Relaxed structures: Ca2NbN3

Films of Ca2NbN3 with (001) faces were cut to different thicknesses. Each has the bulk's composition, and bare surfaces. Indices refer to the conventional cell of the ordered crystal (C2/c). The in-plane lattice was held at the bulk's, and all atoms relaxed.

The (001) surface of Ca2NbN3 (C2/c), 5.3 Å film, relaxed in HSE06 (VASP):
12
Lattice="6.1681 -0.0059 0 -2.4955 5.6407 0 0 0 17.604" pbc="T T F"
Ca -1.785 4.225 6.409
N 2.732 2.593 6.62
Nb 1.811 3.654 7.835
N 2.853 5.197 7.756
N -0.124 4.373 7.982
Ca 3.527 0.994 8.084
Ca 0.394 0.465 9.52
N 1.55 2.726 9.622
N 4.741 1.896 9.848
Nb -0.385 3.445 9.769
N -1.306 4.506 10.984
Ca 3.21 2.874 11.195

The (001) surface of Ca2NbN3 (C2/c), 5.3 Å film, relaxed in PBEsol (VASP):
12
Lattice="6.1291 0 0 -2.4743 5.6074 0 0 0 17.604" pbc="T T F"
Ca -1.762 4.216 6.409
N 2.748 2.591 6.614
N 2.844 5.197 7.744
Nb 1.799 3.644 7.831
N -0.136 4.374 8
Ca 3.498 1.006 8.099
Ca 0.4 0.448 9.505
N 1.56 2.687 9.604
Nb -0.376 3.418 9.773
N 4.709 1.865 9.86
N -1.325 4.471 10.99
Ca 3.185 2.845 11.195

The (001) surface of Ca2NbN3 (C2/c), 5.3 Å film, relaxed in r2SCAN (VASP):
12
Lattice="6.1809 -0.0065 0 -2.5012 5.6522 0 0 0 17.604" pbc="T T F"
Ca -1.788 4.244 6.391
N 2.743 2.599 6.607
N 2.851 5.221 7.739
Nb 1.806 3.667 7.822
N -0.143 4.395 7.993
Ca 3.524 1.005 8.099
Ca 0.405 0.456 9.505
N 1.57 2.718 9.611
Nb -0.379 3.446 9.782
N 4.757 1.885 9.865
N -1.316 4.515 10.997
Ca 3.216 2.87 11.213

The (001) surface of Ca2NbN3 (C2/c), 7.9 Å film, relaxed in HSE06 (VASP):
18
Lattice="6.1681 -0.0059 0 -2.4955 5.6407 0 0 0 20.2397" pbc="T T F"
Ca -1.85 4.232 6.407
N 2.646 2.643 6.539
N 2.708 5.271 7.629
Nb 1.643 3.72 7.703
Ca 3.569 1.204 8.153
N -0.262 4.416 8.196
Ca 0.572 0.451 9.109
N 1.627 2.644 9.337
N 4.993 1.875 10.12
Nb -0.172 3.421 10.12
N -1.608 4.752 10.903
Ca 2.979 2.896 11.13
N 0.775 3.74 12.044
Ca 4.954 0.302 12.087
Nb -0.63 5.202 12.537
N 2.854 1.162 12.611
N 0.475 0.044 13.701
Ca 1.248 2.213 13.832

The (001) surface of Ca2NbN3 (C2/c), 7.9 Å film, relaxed in PBEsol (VASP):
18
Lattice="6.1291 0 0 -2.4743 5.6074 0 0 0 20.2397" pbc="T T F"
Ca -1.814 4.206 6.423
N 2.675 2.621 6.546
N 2.712 5.243 7.636
Nb 1.635 3.692 7.702
Ca 3.555 1.197 8.173
N -0.264 4.405 8.218
Ca 0.569 0.444 9.121
N 1.628 2.606 9.331
N 4.949 1.848 10.12
Nb -0.165 3.405 10.12
N -1.62 4.723 10.908
Ca 2.959 2.881 11.119
N 0.789 3.718 12.022
Ca 4.916 0.31 12.067
Nb -0.63 5.168 12.538
N 2.83 1.172 12.604
N 0.445 0.079 13.694
Ca 1.234 2.22 13.817

The (001) surface of Ca2NbN3 (C2/c), 7.9 Å film, relaxed in r2SCAN (VASP):
18
Lattice="6.1809 -0.0065 0 -2.5012 5.6522 0 0 0 20.2397" pbc="T T F"
Ca -1.841 4.243 6.39
N 2.667 2.64 6.522
N 2.72 5.282 7.618
Nb 1.648 3.722 7.69
Ca 3.577 1.202 8.155
N -0.265 4.432 8.195
Ca 0.574 0.45 9.107
N 1.636 2.637 9.329
N 4.996 1.867 10.12
Nb -0.172 3.428 10.12
N -1.626 4.763 10.91
Ca 2.983 2.902 11.133
N 0.784 3.748 12.044
Ca 4.96 0.3 12.084
Nb -0.638 5.212 12.55
N 2.858 1.17 12.622
N 0.462 0.055 13.718
Ca 1.248 2.23 13.849
